Relaxed structures: P-3m1 Ni2In3(0001) on Fm-3m Pd(111)

3 cells of Ni2In3(0001) on 7 of Pd(111), with [1-100] along [2-31]; the film is strained by −3.8% and −3.8% in the plane and +3.2% along its normal. The learned potential PET-MAD placed the film on the substrate, for up to three pairs of terminations. DFT then relaxed up to 6 Å on each side of the interface, with the rest of the substrate held and the rest of the film rigid, and the same atoms of each slab alone.

The interface (27 In, 18 Ni and 42 Pd atoms), relaxed in r2SCAN+rVV10:
87
Lattice="-1.3779 7.1597 0 -5.5115 -4.7731 0 0 0 40.96" pbc="T T F"
Pd -5.509 -1.591 6.529
Pd -2.753 -1.591 6.529
Pd -4.131 0.795 6.529
Pd -1.375 0.795 6.529
Pd -5.509 3.182 6.529
Pd -2.753 3.182 6.529
Pd -1.375 5.568 6.529
Pd -5.511 -3.185 8.784
Pd -4.133 -0.799 8.784
Pd -1.377 -0.799 8.784
Pd -5.51 1.588 8.784
Pd -2.755 1.588 8.784
Pd -4.133 3.975 8.784
Pd -1.377 3.975 8.784
Pd -4.134 -2.387 11.011
Pd -5.511 0 11.011
Pd -2.756 0 11.011
Pd 0 0 11.011
Pd -4.134 2.387 11.011
Pd -1.378 2.387 11.011
Pd -2.756 4.773 11.011
Pd -5.513 3.18 13.194
Pd -5.512 -1.553 13.261
Pd -2.776 -1.584 13.254
Pd -4.12 0.807 13.253
Pd -1.372 0.774 13.255
Pd -2.723 3.161 13.257
Pd -1.413 5.546 13.258
Pd -5.501 -3.139 15.41
Pd -5.557 1.57 15.403
Pd -4.106 3.949 15.399
Pd -1.452 -0.856 15.547
Pd -4.147 -0.702 15.548
Pd -2.664 1.551 15.54
Pd -1.381 3.973 15.662
Pd -5.514 -4.715 17.538
Pd -4.073 -2.407 17.54
Pd -4.178 2.349 17.518
Pd -5.554 0.108 17.996
Pd -1.267 2.366 18.001
Pd -2.824 4.675 17.983
Pd -2.756 -0.003 18.155
In -4.686 -1.582 19.837
In -3.201 2.4 19.831
In -1.884 6.311 19.834
Ni -5.104 0.783 20.966
Ni -0.963 1.587 20.983
Ni -3.714 4.758 20.97
In -2.805 -0.012 21.68
In -5.555 3.17 21.669
In -1.424 3.97 21.774
Ni -4.631 -1.607 22.509
Ni -3.271 2.37 22.505
Ni -1.886 6.367 22.508
In -5.094 0.794 23.625
In -0.964 1.572 23.629
In -3.732 4.765 23.626
In -4.645 -1.599 25.224
In -3.268 2.378 25.224
In -1.89 6.356 25.224
Ni -5.104 0.787 26.348
Ni -0.97 1.583 26.348
Ni -3.726 4.765 26.348
In -2.808 -0.008 27.138
In -5.564 3.174 27.138
In -1.43 3.97 27.138
Ni -4.645 -1.599 27.929
Ni -3.267 2.378 27.929
Ni -1.889 6.356 27.929
In -5.105 0.787 29.053
In -0.971 1.583 29.053
In -3.727 4.765 29.053
In -4.645 -1.599 30.657
In -3.267 2.378 30.657
In -1.889 6.356 30.657
Ni -5.104 0.787 31.7
Ni -0.97 1.583 31.7
Ni -3.726 4.765 31.7
In -2.806 -0.007 32.6
In -5.562 3.175 32.6
In -1.428 3.97 32.6
Ni -4.643 -1.599 33.39
Ni -3.265 2.378 33.39
Ni -1.887 6.356 33.39
In -5.104 0.788 34.494
In -0.97 1.583 34.494
In -3.726 4.765 34.494

The strained slab of P-3m1 Ni2In3(0001) alone (27 In and 18 Ni atoms), relaxed in r2SCAN+rVV10:
45
Lattice="-1.3779 7.1597 0 -5.5115 -4.7731 0 0 0 28" pbc="T T F"
In -4.642 -1.605 6.66
In -3.264 2.373 6.66
In -1.886 6.35 6.66
Ni -5.103 0.782 7.74
Ni -0.97 1.578 7.74
Ni -3.726 4.76 7.74
In -2.808 -0.013 8.542
In -5.564 3.169 8.542
In -1.43 3.965 8.542
Ni -4.646 -1.603 9.403
Ni -3.268 2.374 9.403
Ni -1.89 6.352 9.403
In -5.103 0.782 10.467
In -0.969 1.578 10.467
In -3.725 4.76 10.467
In -4.647 -1.602 12.083
In -3.269 2.376 12.083
In -1.891 6.353 12.083
Ni -5.106 0.785 13.207
Ni -0.972 1.58 13.207
Ni -3.728 4.762 13.207
In -2.809 -0.011 13.997
In -5.565 3.171 13.997
In -1.432 3.967 13.997
Ni -4.647 -1.602 14.787
Ni -3.269 2.375 14.787
Ni -1.891 6.353 14.787
In -5.106 0.784 15.911
In -0.973 1.58 15.911
In -3.729 4.762 15.911
In -4.646 -1.602 17.515
In -3.268 2.376 17.515
In -1.89 6.353 17.515
Ni -5.105 0.784 18.558
Ni -0.972 1.58 18.558
Ni -3.727 4.762 18.558
In -2.808 -0.01 19.459
In -5.564 3.172 19.459
In -1.43 3.967 19.459
Ni -4.645 -1.602 20.249
Ni -3.267 2.376 20.249
Ni -1.889 6.353 20.249
In -5.105 0.785 21.352
In -0.971 1.58 21.352
In -3.727 4.762 21.352
